Relaxed structures from a DFT study of the aqueous oxidation of the Si-H bond of Si(OSiH3)3-H (a cluster model of silicon's native oxide) by H2O2 with NH3; 3 further explicit waters, its parts already together, multistep oxidation

They can include metastable forms and fragments. Learned potentials proposed many of the starting structures.

The reactants' complex (21 H, 1 N, 8 O and 4 Si atoms, singlet), relaxed in B3LYP-D4 in a continuum of water:
34
pbc="F F F"
Si 1.631 -0.511 -2.956
O 1.234 0.974 -2.36
Si 0.375 1.94 -1.379
O -1.152 1.414 -1.235
Si -2.391 0.546 -1.9
O 1.028 1.933 0.122
Si 2.498 1.901 0.894
H 0.399 3.303 -1.921
O 0.23 -1.555 0.275
O -0.335 -1.605 1.604
N 2.832 -1.854 0.812
O -3.487 0.642 1.498
O -3.049 -2.08 1.318
O -0.834 0.96 2.13
H 2.008 -0.347 -4.378
H 2.775 -1.058 -2.193
H 0.466 -1.42 -2.844
H -3.64 1.323 -1.75
H -2.109 0.323 -3.339
H -2.507 -0.756 -1.212
H 2.317 1.171 2.167
H 2.935 3.291 1.16
H 3.492 1.213 0.04
H 1.232 -1.66 0.468
H -0.466 -0.636 1.829
H 3.425 -1.412 0.105
H 3.089 -2.843 0.835
H 3.102 -1.459 1.716
H -3.442 -0.345 1.456
H -4.075 0.837 2.243
H -3.349 -2.601 2.078
H -2.068 -2.022 1.418
H -0.371 1.427 1.411
H -1.792 0.967 1.886

The products' complex (21 H, 1 N, 8 O and 4 Si atoms, singlet), relaxed in B3LYP-D4 in a continuum of water:
34
pbc="F F F"
Si 1.814 -0.009 3.48
O 2.26 0.479 1.973
Si 1.635 0.503 0.453
O 1.874 2.026 -0.111
Si 1.061 3.278 -0.803
O 2.593 -0.478 -0.455
Si 2.496 -1.849 -1.359
H -1.419 -2.856 -0.545
O 0.11 0.064 0.411
O -3.331 1.707 -1.019
N -1.324 -0.172 -1.884
O -0.674 -2.402 0.971
O -1.768 1.74 1.226
O -1.81 -2.978 -1.449
H 2.874 0.413 4.424
H 1.67 -1.485 3.525
H 0.525 0.615 3.869
H -0.081 2.777 -1.607
H 2.004 4.009 -1.682
H 0.556 4.198 0.244
H 1.364 -1.762 -2.315
H 2.301 -3.032 -0.485
H 3.767 -1.992 -2.106
H -1.049 1.088 0.972
H -4.202 1.338 -0.81
H -1.624 -1.167 -1.914
H -2.143 0.455 -1.759
H -0.824 0.07 -2.743
H -0.344 -1.47 0.798
H 0.124 -2.922 1.15
H -2.167 1.384 2.033
H -0.693 -0.052 -1.041
H -2.851 1.744 -0.151
H -2.723 -3.262 -1.292

An intermediate (21 H, 1 N, 8 O and 4 Si atoms, singlet), relaxed in B3LYP-D4 in a continuum of water:
34
pbc="F F F"
Si -1.283 3.173 -1.868
O -1.15 1.593 -1.469
Si -0.639 0.516 -0.305
O 1.04 0.294 -0.274
Si 2.057 -0.379 -1.392
O -0.88 -0.857 -1.4
Si -1.599 -0.897 -2.876
H -1.536 -0.097 0.708
O 0.473 2.835 0.669
O -0.487 1.788 0.985
N 0.198 -2.526 2.475
O -0.482 -3.222 -0.148
O 1.88 -0.282 2.381
O 0.001 1.351 3.594
H -2.194 3.249 -3.04
H 0.03 3.741 -2.262
H -1.868 3.987 -0.775
H 3.425 0.064 -1.03
H 1.739 0.092 -2.76
H 2.01 -1.86 -1.353
H -1.638 -2.321 -3.3
H -2.996 -0.391 -2.835
H -0.849 -0.133 -3.904
H 1.286 2.32 0.5
H 0.864 -1.712 2.467
H -0.659 -2.255 2.968
H -0.042 -2.802 1.488
H 0.623 -3.32 2.963
H -0.622 -2.371 -0.64
H 0.269 -3.644 -0.592
H 1.34 0.323 2.941
H 1.664 -0.002 1.467
H -0.254 1.546 2.653
H 0.28 2.201 3.964
